Relaxed structures from a DFT study of La in place of Hf paired with a vacancy of O at the 180° domain wall on (100) in polar orthorhombic (Pca21) Hf0.5Zr0.5O2

They can include metastable forms and reference structures, such as a clean host or a free molecule. Learned potentials proposed many of the starting structures, and made any amorphous part.

The defect with the wall at one place (Hf31LaO127Zr32, charge +1), relaxed in r2SCAN+rVV10:
191
Lattice="5.0629 5.039 0 -5.0629 5.039 0 -0.0854 -0.0874 41.9046" pbc="T T T"
Hf 0.115 4.949 0.189
Hf -4.947 4.954 0.188
O -2.83 5.796 0.588
O 2.238 5.795 0.588
O -1.222 3.448 1.259
O -1.222 8.485 1.258
O 1.292 3.608 1.369
O 1.292 8.647 1.368
O -0.475 0.819 1.926
O -0.477 5.859 1.923
Zr -2.419 4.921 2.466
Zr 2.646 4.921 2.466
Hf 0.071 2.584 2.796
Hf 0.07 7.623 2.795
O -3.104 6.671 3.226
O 1.959 6.671 3.225
O -1.171 3.958 3.858
O 3.893 3.957 3.858
O -3.722 3.944 3.993
O 1.341 3.944 3.993
O -0.598 1.58 4.514
O -0.597 6.618 4.513
Zr -2.457 2.571 5.071
Zr -2.457 7.609 5.071
Hf 0.074 4.911 5.407
Hf 0.074 9.95 5.407
O -3.147 5.883 5.875
O 1.916 5.884 5.875
O -1.187 3.538 6.458
O -1.187 8.578 6.458
O 1.328 3.542 6.617
O 1.328 8.581 6.617
O -0.614 0.87 7.134
O -0.614 5.909 7.134
Zr -2.467 4.916 7.687
Zr 2.596 4.916 7.687
Hf 0.06 2.574 8.02
Hf 0.06 7.613 8.02
O -3.163 6.638 8.502
O 1.9 6.638 8.502
O -1.2 3.939 9.075
O 3.863 3.939 9.075
O -3.748 3.943 9.234
O 1.315 3.943 9.234
O -0.623 1.572 9.76
O -0.623 6.611 9.76
Zr -2.482 2.562 10.301
Zr -2.482 7.6 10.301
Hf 0.05 4.904 10.636
Hf 0.05 9.943 10.635
O -3.167 5.872 11.122
O 1.896 5.872 11.122
O -1.212 3.537 11.694
O -1.212 8.576 11.694
O 1.302 3.527 11.843
O 1.302 8.566 11.843
O -0.62 0.852 12.401
O -0.62 5.891 12.401
Zr -2.492 4.907 12.914
Zr 2.571 4.906 12.914
Hf 0.043 2.571 13.249
Hf 0.043 7.61 13.248
O -3.149 6.661 13.72
O 1.914 6.661 13.72
O -1.233 3.913 14.32
O 3.83 3.912 14.319
O -3.782 3.963 14.43
O 1.281 3.963 14.431
O -0.539 1.612 15.074
O -0.54 6.651 15.075
Zr -2.514 2.549 15.518
Zr 2.549 2.549 15.518
Hf 0.057 4.881 15.844
Hf 0.056 9.92 15.844
O -2.894 5.731 16.231
O 2.17 5.73 16.231
O 1.183 3.322 16.996
O -1.334 3.655 16.988
O 1.182 8.361 16.992
O -1.334 8.692 16.987
O 0.165 0.718 17.718
O 0.166 5.755 17.719
Zr -2.734 4.894 18.122
Zr 2.327 4.894 18.123
Hf -0.175 2.56 18.447
Hf -0.175 7.598 18.445
O -2.144 6.69 18.867
O 2.918 6.692 18.865
O -3.972 3.965 19.543
O 1.091 3.968 19.554
O -1.427 3.922 19.67
O 3.635 3.922 19.664
O 0.457 1.606 20.227
O 0.455 6.643 20.23
Zr 2.346 2.564 20.716
Zr 2.344 7.604 20.715
Hf 4.886 4.9 21.048
Hf -0.177 4.902 21.056
O -2.037 5.867 21.544
O 3.022 5.864 21.541
O 1.078 8.574 22.123
O 1.081 3.533 22.152
O -1.437 3.53 22.296
O -1.436 8.561 22.284
O 0.489 0.866 22.822
O 0.499 5.891 22.838
Zr -2.72 4.904 23.326
Zr 2.36 4.912 23.325
Hf -0.171 2.576 23.671
Hf -0.179 7.602 23.67
O -2.016 6.614 24.202
O 3.055 6.631 24.187
O -3.998 3.925 24.701
O 1.088 3.943 24.784
O -1.447 3.951 24.923
O 3.623 3.958 24.871
O 0.521 1.585 25.453
O 0.463 6.621 25.513
Zr 2.388 2.553 25.944
Zr 2.348 7.619 25.939
Hf -0.156 4.837 26.312
Hf 4.845 4.947 26.255
O 3.016 5.94 26.838
O -1.931 5.948 26.953
O 1.142 8.736 27.256
O 1.109 3.363 27.448
O 3.574 3.623 27.411
O -1.437 3.516 27.569
O 0.548 5.598 28.093
O 0.316 0.782 28.191
Zr -2.779 4.894 28.612
Zr 2.391 4.905 28.601
La -0.215 7.508 28.823
Hf -0.154 2.601 28.933
O -2.379 6.644 29.537
O 2.746 6.707 29.515
O -3.941 3.927 30.2
O -1.403 3.997 30.178
O 1.071 4.076 30.158
O 3.568 3.97 30.272
O 0.297 1.713 30.811
Zr 2.311 2.586 31.298
Zr -2.552 2.67 31.318
Hf 4.887 4.922 31.604
Hf -0.173 4.741 31.726
O -1.901 5.92 32.09
O 3.043 5.922 32.125
O 1.145 8.578 32.687
O 1.116 3.518 32.782
O -1.393 8.626 32.846
O -1.365 3.552 32.856
O 0.589 6.024 33.122
O 0.565 0.877 33.355
Zr 2.422 4.949 33.917
Zr -2.685 4.965 33.938
Hf -0.119 7.652 34.232
Hf -0.099 2.554 34.326
O -1.958 6.665 34.714
O 3.12 6.657 34.739
O -3.928 3.964 35.301
O 1.138 3.978 35.31
O -1.381 3.962 35.448
O 3.695 3.965 35.447
O 0.572 6.598 35.902
O 0.588 1.578 35.995
Zr -2.653 2.587 36.544
Zr 2.432 2.602 36.553
Hf -0.115 4.928 36.879
Hf 4.945 4.919 36.895
O -1.96 5.901 37.339
O 3.099 5.894 37.342
O 1.142 3.559 37.92
O 1.137 8.592 37.914
O -1.38 3.546 38.044
O -1.377 8.586 38.051
O 0.519 0.857 38.638
O 0.526 5.913 38.612
Zr -2.626 4.923 39.159
Zr 2.434 4.925 39.162
Hf -0.152 2.59 39.489
Hf -0.149 7.629 39.496
O -2.105 6.728 39.923
O 2.954 6.731 39.921
O -3.846 3.868 40.543
O 1.215 3.869 40.542
O -1.302 4.087 40.641
O 3.76 4.085 40.643
O 0.178 1.677 41.282
O 0.187 6.708 41.277
Zr -2.639 2.534 41.771
Zr 2.42 2.535 41.771

The defect with the wall at one place (Hf31LaO127Zr32, charge +1), relaxed in r2SCAN+rVV10:
191
Lattice="5.0629 5.039 0 -5.0629 5.039 0 -0.0854 -0.0874 41.9046" pbc="T T T"
Hf -4.949 4.928 0.131
Hf 0.114 4.928 0.131
O -2.815 5.775 0.564
O 2.248 5.775 0.564
O -1.223 3.418 1.235
O -1.222 8.457 1.231
O 1.294 3.586 1.342
O 1.294 8.625 1.341
O -0.463 0.789 1.904
O -0.463 5.827 1.905
Zr -2.407 4.896 2.406
Zr 2.655 4.896 2.406
Hf 0.079 2.561 2.738
Hf 0.079 7.598 2.736
O -3.091 6.646 3.207
O 1.972 6.645 3.209
O -1.157 3.932 3.834
O 3.906 3.929 3.823
O -3.708 3.924 3.964
O 1.354 3.924 3.97
O -0.581 1.559 4.494
O -0.578 6.596 4.497
Zr -2.44 2.545 5.01
Zr -2.438 7.585 5.009
Hf 0.093 9.924 5.346
Hf 0.092 4.886 5.355
O -3.126 5.859 5.857
O 1.933 5.863 5.86
O -1.166 3.52 6.441
O -1.162 8.561 6.412
O 1.352 3.514 6.595
O 1.351 8.545 6.582
O -0.584 0.857 7.114
O -0.593 5.882 7.13
Zr -2.447 4.898 7.624
Zr 2.633 4.891 7.624
Hf 0.085 2.56 7.969
Hf 0.094 7.587 7.966
O -3.146 6.614 8.492
O 1.926 6.597 8.506
O 3.914 3.909 8.996
O -1.172 3.928 9.08
O -3.708 3.944 9.17
O 1.363 3.937 9.222
O -0.611 1.569 9.749
O -0.552 6.605 9.808
Zr -2.473 2.541 10.242
Zr -2.432 7.606 10.238
Hf 0.071 4.824 10.61
Hf -4.928 4.935 10.553
O -3.106 5.93 11.139
O 1.842 5.938 11.254
O -1.226 8.724 11.553
O -1.191 3.353 11.745
O -3.658 3.612 11.71
O 1.353 3.506 11.868
O -0.639 5.593 12.386
O -0.402 0.772 12.489
Zr -2.478 4.896 12.899
Zr 2.696 4.885 12.91
La 0.133 7.496 13.122
Hf 0.071 2.591 13.231
O 2.297 6.636 13.836
O -2.837 6.697 13.816
O 3.858 3.916 14.498
O 1.32 3.991 14.478
O -1.155 4.072 14.455
O -3.653 3.961 14.573
O -0.383 1.706 15.109
Zr -2.395 2.579 15.598
Zr 2.467 2.665 15.619
Hf -4.972 4.917 15.902
Hf 0.088 4.737 16.023
O -3.133 5.919 16.426
O 1.812 5.918 16.389
O -1.231 8.577 16.986
O -1.201 3.516 17.079
O 1.308 8.624 17.149
O 1.28 3.55 17.157
O -0.679 6.024 17.412
O -0.655 0.875 17.649
Zr -2.507 4.948 18.216
Zr 2.6 4.963 18.239
Hf 0.031 7.649 18.529
Hf 0.011 2.55 18.623
O -3.212 6.651 19.04
O 1.864 6.659 19.015
O -1.223 3.976 19.608
O 3.843 3.961 19.6
O -3.781 3.958 19.752
O 1.295 3.954 19.755
O -0.669 6.59 20.189
O -0.686 1.571 20.282
Zr 2.566 2.583 20.846
Zr -2.521 2.599 20.856
Hf -5.031 4.92 21.191
Hf 0.029 4.927 21.175
O -3.198 5.901 21.643
O 1.86 5.909 21.64
O -1.226 3.553 22.215
O -1.22 8.587 22.209
O 1.29 3.56 22.371
O 1.288 8.6 22.378
O -0.649 0.886 22.899
O -0.658 5.942 22.873
Zr -2.5 4.935 23.468
Zr 2.559 4.932 23.465
Hf 0.035 2.588 23.797
Hf 0.033 7.625 23.804
O -3.182 6.663 24.258
O 1.878 6.659 24.258
O -1.222 3.96 24.831
O 3.839 3.958 24.832
O -3.772 3.961 24.985
O 1.291 3.962 24.984
O -0.628 1.598 25.535
O -0.631 6.631 25.53
Zr -2.496 2.586 26.081
Zr 2.564 2.587 26.081
Hf -5.021 4.925 26.414
Hf 0.043 4.923 26.415
O -3.147 5.867 26.856
O 1.916 5.867 26.856
O -1.229 3.573 27.456
O -1.229 8.612 27.455
O 1.284 3.53 27.574
O 1.285 8.569 27.574
O -0.533 0.839 28.211
O -0.534 5.879 28.21
Zr -2.506 4.934 28.686
Zr 2.557 4.934 28.686
Hf 0.072 2.603 29.011
Hf 0.073 7.643 29.01
O -2.886 6.793 29.368
O 2.178 6.793 29.368
O -1.319 3.826 30.123
O 3.743 3.826 30.123
O -3.866 4.157 30.139
O 1.197 4.157 30.139
O 0.175 1.72 30.859
O 0.176 6.759 30.858
Zr -2.708 2.579 31.29
Zr 2.354 2.579 31.29
Hf -0.154 4.917 31.612
Hf 4.908 4.917 31.613
O -2.125 5.817 31.998
O 2.937 5.817 31.998
O 1.116 3.501 32.693
O 1.116 8.54 32.693
O -1.401 3.55 32.802
O -1.401 8.589 32.802
O 0.481 0.825 33.366
O 0.481 5.864 33.366
Zr -2.689 4.901 33.884
Zr 2.374 4.901 33.884
Hf -0.15 2.567 34.218
Hf -0.15 7.606 34.218
O -2.014 6.644 34.67
O 3.049 6.644 34.67
O -3.95 3.935 35.284
O 1.113 3.935 35.284
O -1.403 3.935 35.423
O 3.66 3.936 35.422
O 0.52 1.573 35.967
O 0.52 6.612 35.967
Zr -2.675 2.556 36.492
Zr 2.388 2.556 36.492
Hf -0.136 4.894 36.833
Hf -0.136 9.933 36.833
O -1.993 5.859 37.309
O 3.07 5.859 37.309
O 1.126 3.531 37.897
O 1.126 8.57 37.897
O -1.396 3.509 38.019
O -1.395 8.548 38.019
O 0.502 0.825 38.613
O 0.501 5.864 38.613
Zr -2.641 4.893 39.101
Zr 2.422 4.893 39.101
Hf -0.156 2.562 39.437
Hf -0.156 7.601 39.437
O -2.112 6.697 39.897
O 2.951 6.697 39.896
O -3.855 3.844 40.519
O 1.208 3.844 40.519
O -1.313 4.054 40.617
O 3.75 4.054 40.616
O 0.186 1.652 41.256
O 0.186 6.69 41.256
Zr -2.64 2.514 41.71
Zr 2.422 2.513 41.71

The defect with the wall at one place (Hf31LaO127Zr32, charge +1), relaxed in r2SCAN+rVV10:
191
Lattice="5.0629 5.039 0 -5.0629 5.039 0 -0.0854 -0.0874 41.9046" pbc="T T T"
Hf -4.954 4.948 0.17
Hf 0.108 4.948 0.17
O -2.829 5.792 0.58
O 2.231 5.792 0.58
O -1.23 3.441 1.251
O -1.231 8.48 1.251
O 1.285 3.604 1.36
O 1.285 8.643 1.36
O -0.48 0.812 1.918
O -0.48 5.851 1.919
Zr -2.423 4.916 2.447
Zr 2.639 4.916 2.446
Hf 0.064 2.58 2.776
Hf 0.064 7.619 2.776
O -3.109 6.666 3.22
O 1.954 6.666 3.22
O -1.177 3.952 3.849
O 3.886 3.952 3.849
O -3.728 3.94 3.985
O 1.335 3.94 3.985
O -0.602 1.576 4.507
O -0.602 6.615 4.508
Zr -2.463 2.565 5.051
Zr -2.463 7.604 5.051
Hf 0.068 4.906 5.388
Hf 0.068 9.945 5.388
O -3.153 5.88 5.869
O 1.91 5.88 5.869
O -1.193 3.536 6.449
O -1.193 8.575 6.449
O 1.322 3.536 6.608
O 1.322 8.575 6.608
O -0.619 0.865 7.129
O -0.619 5.904 7.129
Zr -2.473 4.913 7.667
Zr 2.59 4.913 7.667
Hf 0.054 2.571 8.002
Hf 0.054 7.61 8.001
O -3.169 6.634 8.497
O 1.894 6.634 8.497
O -1.206 3.935 9.066
O 3.857 3.935 9.066
O -3.753 3.942 9.224
O 1.31 3.941 9.226
O -0.628 1.57 9.755
O -0.628 6.609 9.755
Zr -2.487 2.558 10.281
Zr -2.488 7.596 10.281
Hf 0.044 4.9 10.617
Hf 0.044 9.939 10.617
O -3.174 5.869 11.116
O 1.89 5.87 11.117
O -1.218 3.535 11.687
O -1.218 8.574 11.686
O 1.297 3.524 11.835
O 1.296 8.56 11.832
O -0.626 0.848 12.395
O -0.624 5.887 12.396
Zr -2.498 4.905 12.895
Zr 2.565 4.904 12.894
Hf 0.038 2.57 13.231
Hf 0.036 7.609 13.23
O -3.151 6.66 13.711
O 1.905 6.658 13.714
O -1.238 3.912 14.315
O 3.822 3.907 14.311
O -3.789 3.966 14.416
O 1.275 3.961 14.426
O -0.543 1.613 15.064
O -0.546 6.646 15.074
Zr -2.518 2.548 15.494
Zr 2.542 2.544 15.502
Hf 0.057 4.88 15.831
Hf 0.04 9.914 15.824
O -2.912 5.731 16.226
O 2.181 5.723 16.216
O 1.18 3.319 17
O -1.337 3.659 16.984
O 1.175 8.354 16.968
O -1.337 8.674 16.979
O 0.14 0.726 17.707
O 0.195 5.746 17.728
Zr -2.756 4.88 18.098
Zr 2.324 4.895 18.105
Hf -0.184 2.565 18.432
Hf -0.178 7.588 18.434
O -2.138 6.66 18.876
O 2.905 6.697 18.859
O -4 3.955 19.493
O 3.624 3.937 19.617
O 1.094 3.969 19.575
O -1.445 3.932 19.669
O 0.46 1.618 20.23
O 0.403 6.654 20.3
Zr 2.37 2.554 20.693
Zr 2.332 7.624 20.695
Hf 4.835 4.94 21.008
Hf -0.169 4.837 21.065
O 2.974 5.921 21.559
O -1.973 5.928 21.677
O 1.134 8.733 22.021
O 1.106 3.359 22.21
O 3.565 3.62 22.159
O -1.445 3.508 22.316
O 0.287 0.776 22.944
O 0.512 5.581 22.862
Zr 2.375 4.9 23.349
Zr -2.787 4.891 23.363
La -0.22 7.51 23.575
Hf -0.16 2.601 23.682
O -2.394 6.647 24.277
O 2.713 6.705 24.261
O -1.413 3.991 24.926
O 1.065 4.072 24.912
O -3.949 3.931 24.952
O 3.559 3.968 25.02
O 0.286 1.711 25.56
Zr 2.303 2.584 26.047
Zr -2.563 2.667 26.067
Hf 4.878 4.922 26.352
Hf -0.181 4.738 26.474
O -1.906 5.92 26.834
O 3.037 5.922 26.876
O 1.137 8.576 27.436
O 1.108 3.515 27.531
O -1.374 3.552 27.608
O -1.402 8.625 27.598
O 0.584 6.023 27.865
O 0.561 0.875 28.1
Zr 2.414 4.948 28.666
Zr -2.694 4.963 28.689
Hf -0.124 7.649 28.979
Hf -0.105 2.551 29.073
O -1.957 6.658 29.464
O 3.12 6.65 29.491
O -3.935 3.961 30.05
O 1.131 3.976 30.058
O -1.388 3.953 30.206
O 3.688 3.957 30.203
O 0.577 6.59 30.637
O 0.595 1.57 30.73
Zr -2.658 2.582 31.297
Zr 2.428 2.598 31.307
Hf -0.12 4.927 31.625
Hf 4.939 4.919 31.64
O -1.95 5.909 32.092
O 3.109 5.901 32.095
O 1.134 3.552 32.665
O 1.128 8.586 32.659
O -1.382 3.559 32.824
O -1.38 8.6 32.83
O 0.563 0.886 33.344
O 0.572 5.943 33.318
Zr -2.65 4.93 33.916
Zr 2.41 4.933 33.92
Hf -0.124 2.586 34.247
Hf -0.123 7.623 34.254
O -1.96 6.652 34.713
O 3.1 6.656 34.713
O -3.929 3.955 35.282
O 1.132 3.957 35.281
O -1.382 3.958 35.441
O 3.681 3.956 35.443
O 0.553 1.586 35.971
O 0.557 6.619 35.966
Zr -2.654 2.583 36.532
Zr 2.406 2.581 36.532
Hf -0.124 4.921 36.869
Hf 4.939 4.923 36.868
O -1.974 5.886 37.331
O 3.089 5.886 37.331
O 1.134 3.556 37.907
O 1.133 8.595 37.906
O -1.386 3.537 38.039
O -1.387 8.576 38.039
O 0.511 0.855 38.626
O 0.511 5.895 38.624
Zr -2.636 4.916 39.142
Zr 2.428 4.916 39.142
Hf -0.157 2.585 39.474
Hf -0.158 7.624 39.473
O -2.115 6.723 39.913
O 2.95 6.723 39.914
O -3.856 3.863 40.534
O 1.207 3.864 40.535
O -1.311 4.078 40.635
O 3.751 4.079 40.635
O 0.178 1.671 41.273
O 0.175 6.71 41.273
Zr -2.648 2.531 41.751
Zr 2.415 2.531 41.751

The defect with the wall at one place (Hf31LaO127Zr32, charge +1), relaxed in r2SCAN+rVV10:
191
Lattice="5.0629 5.039 0 -5.0629 5.039 0 -0.0854 -0.0874 41.9046" pbc="T T T"
Hf -4.952 4.947 0.17
Hf 0.11 4.947 0.17
O -2.828 5.792 0.579
O 2.234 5.792 0.58
O -1.227 3.442 1.251
O -1.227 8.481 1.251
O 1.289 3.605 1.36
O 1.289 8.644 1.36
O -0.477 0.814 1.918
O -0.476 5.852 1.918
Zr -2.42 4.918 2.446
Zr 2.643 4.918 2.446
Hf 0.068 2.581 2.776
Hf 0.067 7.62 2.776
O -3.106 6.668 3.22
O 1.957 6.668 3.22
O -1.172 3.955 3.849
O 3.891 3.955 3.849
O -3.724 3.943 3.985
O 1.339 3.943 3.985
O -0.599 1.579 4.507
O -0.599 6.618 4.507
Zr -2.458 2.569 5.051
Zr -2.458 7.608 5.051
Hf 0.072 4.909 5.388
Hf 0.072 9.948 5.388
O -3.15 5.885 5.87
O 1.913 5.885 5.87
O -1.188 3.54 6.449
O -1.188 8.579 6.449
O 1.328 3.542 6.61
O 1.328 8.581 6.609
O -0.616 0.871 7.127
O -0.616 5.91 7.127
Zr -2.467 4.919 7.668
Zr 2.596 4.92 7.668
Hf 0.059 2.576 8.001
Hf 0.058 7.615 8.001
O -3.167 6.638 8.499
O 1.896 6.638 8.499
O -1.2 3.941 9.065
O 3.862 3.941 9.065
O -3.747 3.946 9.229
O 1.316 3.945 9.23
O -0.63 1.574 9.749
O -0.63 6.613 9.749
Zr -2.481 2.565 10.283
Zr -2.481 7.604 10.283
Hf 0.047 4.909 10.617
Hf 0.047 9.948 10.616
O -3.179 5.885 11.122
O 1.885 5.884 11.122
O -1.212 3.544 11.686
O -1.212 8.584 11.685
O 1.303 3.536 11.848
O 1.303 8.574 11.845
O -0.637 0.869 12.377
O -0.637 5.908 12.377
Zr -2.494 4.918 12.897
Zr 2.569 4.919 12.897
Hf 0.038 2.576 13.235
Hf 0.037 7.616 13.231
O -3.179 6.645 13.739
O 1.879 6.644 13.738
O -1.224 3.938 14.309
O 3.838 3.937 14.306
O -3.774 3.956 14.451
O 1.29 3.95 14.46
O -0.632 1.584 15.015
O -0.634 6.624 15.019
Zr -2.505 2.567 15.507
Zr 2.562 2.569 15.512
Hf 0.033 4.906 15.849
Hf 0.026 9.938 15.846
O 1.908 5.849 16.329
O -3.17 5.856 16.338
O -1.241 3.558 16.935
O -1.242 8.601 16.933
O 1.264 8.536 17.03
O 1.275 3.512 17.055
O -0.567 0.836 17.693
O -0.541 5.854 17.699
Zr -2.53 4.914 18.101
Zr 2.533 4.93 18.117
Hf 0.055 2.593 18.445
Hf 0.043 7.63 18.459
O -2.896 6.765 18.852
O 2.11 6.776 18.852
O -1.346 3.821 19.6
O 3.722 3.838 19.573
O 1.187 4.141 19.643
O -3.904 4.165 19.564
O 0.15 1.744 20.348
O 0.113 6.755 20.413
Zr 2.349 2.563 20.723
Zr 2.33 7.65 20.713
Hf 4.848 4.947 21.027
Hf -0.175 4.858 21.067
O 2.846 5.884 21.52
O -2.117 5.858 21.613
O 1.143 8.701 22.055
O 1.133 3.338 22.242
O 3.574 3.639 22.157
O -1.432 3.503 22.313
O 0.423 5.524 22.909
O 0.244 0.753 22.963
Zr 2.349 4.891 23.349
Zr -2.781 4.871 23.377
La -0.21 7.513 23.576
Hf -0.153 2.596 23.68
O -2.401 6.641 24.261
O 2.634 6.701 24.259
O -1.416 3.964 24.927
O 1.065 4.051 24.924
O -3.952 3.936 24.963
O 3.553 3.96 25.017
O 0.273 1.701 25.56
Zr 2.3 2.573 26.044
Zr -2.576 2.653 26.073
Hf 4.871 4.912 26.353
Hf -0.187 4.723 26.475
O -1.913 5.904 26.827
O 3.03 5.909 26.875
O 1.131 8.563 27.44
O 1.105 3.501 27.532
O -1.379 3.541 27.611
O -1.407 8.612 27.596
O 0.577 6.009 27.866
O 0.556 0.863 28.101
Zr 2.409 4.936 28.666
Zr -2.698 4.952 28.689
Hf -0.129 7.638 28.979
Hf -0.109 2.54 29.073
O -1.962 6.647 29.462
O 3.115 6.639 29.49
O -3.938 3.951 30.05
O 1.127 3.966 30.059
O -1.392 3.943 30.207
O 3.685 3.947 30.202
O 0.574 6.58 30.638
O 0.591 1.561 30.731
Zr -2.661 2.572 31.297
Zr 2.425 2.589 31.306
Hf -0.123 4.918 31.625
Hf -0.126 9.949 31.64
O -1.952 5.901 32.092
O 3.107 5.892 32.095
O 1.133 3.544 32.665
O 1.127 8.578 32.66
O -1.385 3.551 32.824
O -1.382 8.592 32.83
O 0.561 0.878 33.344
O 0.569 5.935 33.318
Zr -2.652 4.923 33.916
Zr 2.408 4.926 33.919
Hf -0.125 2.578 34.247
Hf -0.124 7.616 34.254
O -1.961 6.646 34.713
O 3.098 6.649 34.713
O -3.929 3.949 35.282
O 1.131 3.951 35.281
O -1.382 3.952 35.441
O 3.68 3.951 35.443
O 0.553 1.58 35.971
O 0.556 6.614 35.965
Zr -2.654 2.578 36.532
Zr 2.406 2.577 36.532
Hf -0.123 4.916 36.868
Hf 4.939 4.918 36.868
O -1.974 5.882 37.331
O 3.089 5.882 37.331
O 1.134 3.552 37.907
O 1.134 8.591 37.906
O -1.386 3.534 38.039
O -1.386 8.573 38.039
O 0.512 0.852 38.625
O 0.512 5.892 38.623
Zr -2.634 4.914 39.142
Zr 2.429 4.914 39.142
Hf -0.155 2.582 39.474
Hf -0.156 7.621 39.473
O -2.113 6.721 39.913
O 2.951 6.721 39.914
O -3.854 3.861 40.535
O 1.209 3.862 40.535
O -1.309 4.077 40.634
O 3.754 4.077 40.634
O 0.178 1.669 41.273
O 0.177 6.708 41.273
Zr -2.644 2.531 41.751
Zr 2.418 2.53 41.751

The defect with the wall at one place (Hf31LaO127Zr32, charge +1), relaxed in r2SCAN+rVV10:
191
Lattice="5.0629 5.039 0 -5.0629 5.039 0 -0.0854 -0.0874 41.9046" pbc="T T T"
Hf 0.118 4.919 0.179
Hf 0.118 9.958 0.179
O -2.821 5.764 0.581
O 2.242 5.763 0.581
O -1.221 3.418 1.256
O -1.221 8.457 1.256
O 1.295 3.579 1.363
O 1.295 8.618 1.363
O -0.472 0.79 1.921
O -0.472 5.829 1.921
Zr -2.418 4.898 2.453
Zr 2.644 4.898 2.453
Hf 0.068 2.559 2.782
Hf 0.069 7.598 2.782
O -3.105 6.648 3.22
O 1.958 6.648 3.219
O -1.173 3.936 3.851
O 3.89 3.936 3.851
O -3.726 3.924 3.986
O 1.337 3.924 3.986
O -0.604 1.562 4.506
O -0.604 6.601 4.506
Zr -2.462 2.554 5.055
Zr -2.462 7.593 5.055
Hf 0.066 4.893 5.391
Hf 0.066 9.932 5.391
O -3.158 5.871 5.867
O 1.904 5.871 5.867
O -1.198 3.528 6.449
O -1.198 8.567 6.448
O 1.319 3.53 6.609
O 1.319 8.569 6.609
O -0.627 0.86 7.122
O -0.627 5.899 7.122
Zr -2.48 4.911 7.67
Zr 2.583 4.911 7.67
Hf 0.044 2.566 8.001
Hf 0.044 7.605 8.001
O -3.184 6.628 8.495
O 1.88 6.629 8.495
O -1.216 3.935 9.062
O 3.847 3.934 9.061
O -3.764 3.937 9.228
O 1.299 3.937 9.228
O -0.653 1.567 9.74
O -0.653 6.606 9.74
Zr -2.501 2.561 10.284
Zr 2.562 2.561 10.284
Hf 0.025 4.904 10.614
Hf 0.025 9.944 10.614
O -3.207 5.886 11.117
O 1.854 5.887 11.117
O -1.237 3.545 11.679
O -1.236 8.584 11.676
O 1.28 3.539 11.848
O 1.279 8.577 11.848
O -0.673 0.874 12.358
O -0.673 5.912 12.359
Zr -2.522 4.923 12.898
Zr 2.541 4.923 12.896
Hf 0.003 2.577 13.228
Hf 0.004 7.614 13.227
O -3.228 6.638 13.738
O 1.835 6.637 13.74
O -1.256 3.942 14.299
O 3.806 3.94 14.29
O -3.805 3.95 14.465
O 1.257 3.952 14.469
O -0.697 1.576 14.977
O -0.694 6.614 14.982
Zr -2.542 2.57 15.51
Zr 2.522 2.572 15.51
Hf -0.016 4.914 15.846
Hf -0.017 9.952 15.838
O -3.247 5.893 16.355
O 1.809 5.9 16.364
O -1.28 3.559 16.922
O -1.276 8.599 16.899
O 1.237 3.545 17.087
O 1.236 8.576 17.082
O -0.709 0.895 17.596
O -0.717 5.921 17.617
Zr -2.57 4.937 18.117
Zr 2.508 4.932 18.122
Hf -0.039 2.592 18.463
Hf -0.028 7.62 18.461
O 1.794 6.634 19.008
O -3.269 6.657 18.974
O 3.785 3.94 19.486
O -1.301 3.962 19.551
O -3.845 3.987 19.669
O 1.23 3.989 19.702
O -0.739 1.592 20.239
O -0.697 6.648 20.31
Zr -2.604 2.606 20.744
Zr 2.494 2.607 20.723
Hf -0.071 4.871 21.094
Hf -0.008 9.993 21.056
O -3.262 5.955 21.613
O 1.705 6.024 21.773
O 3.684 3.735 22.053
O -1.31 3.419 22.172
O 1.263 8.687 22.243
O 1.225 3.576 22.275
O -0.656 0.842 23.013
O -0.684 5.572 22.955
Zr -2.57 4.916 23.375
Zr 2.493 4.968 23.367
Hf 0.076 2.584 23.661
La -0.103 7.562 23.707
O -2.91 6.86 24.029
O 1.913 6.566 24.606
O -1.303 3.727 24.869
O 1.175 4.114 24.87
O 3.637 4.02 25.028
O -3.778 4.21 25.036
O 0.253 1.76 25.616
Zr 2.325 2.623 25.96
O -1.178 6.372 25.986
Zr -2.542 2.663 26.12
Hf -0.041 4.81 26.343
Hf 4.949 4.955 26.386
O 3.187 5.997 26.997
O 1.195 3.503 27.499
O 1.192 8.54 27.499
O -1.334 3.819 27.608
O -1.329 8.659 27.639
O 0.673 5.952 27.937
O 0.807 0.925 28.029
Zr 2.454 4.913 28.68
Zr -2.71 4.848 28.848
Hf -0.064 2.552 29.011
Hf -0.091 7.562 28.957
O -1.875 6.581 29.372
O 3.2 6.626 29.512
O -3.927 3.873 30.105
O 1.149 3.905 30.053
O 3.708 3.885 30.238
O -1.354 3.877 30.266
O 0.669 1.475 30.647
O 0.635 6.524 30.661
Zr -2.619 2.502 31.336
Zr 2.45 2.545 31.298
Hf -0.08 4.877 31.636
Hf -0.096 9.906 31.657
O 3.156 5.842 32.117
O -1.916 5.858 32.073
O 1.172 3.496 32.659
O 1.161 8.539 32.68
O -1.349 8.546 32.848
O -1.35 3.515 32.854
O 0.604 0.855 33.331
O 0.609 5.89 33.333
Zr -2.62 4.882 33.927
Zr 2.442 4.874 33.94
Hf -0.097 2.536 34.262
Hf -0.092 7.573 34.264
O -1.93 6.603 34.719
O 3.133 6.601 34.725
O -3.902 3.914 35.289
O 1.157 3.909 35.288
O -1.356 3.909 35.456
O 3.708 3.906 35.457
O 0.583 1.536 35.977
O 0.585 6.574 35.977
Zr -2.63 2.541 36.545
Zr 2.431 2.537 36.545
Hf -0.102 4.88 36.881
Hf -0.101 9.919 36.881
O -1.951 5.845 37.34
O 3.112 5.846 37.34
O 1.154 3.516 37.913
O 1.154 8.555 37.914
O -1.367 3.5 38.049
O -1.368 8.538 38.048
O 0.529 0.819 38.633
O 0.528 5.857 38.634
Zr -2.618 4.881 39.155
Zr 2.445 4.881 39.153
Hf -0.141 2.548 39.484
Hf -0.141 7.587 39.484
O -2.101 6.69 39.919
O 2.961 6.691 39.92
O -3.842 3.832 40.541
O 1.22 3.832 40.54
O -1.297 4.046 40.641
O 3.766 4.046 40.64
O 0.185 1.642 41.281
O 0.185 6.681 41.282
Zr -2.635 2.503 41.76
Zr 2.428 2.503 41.76
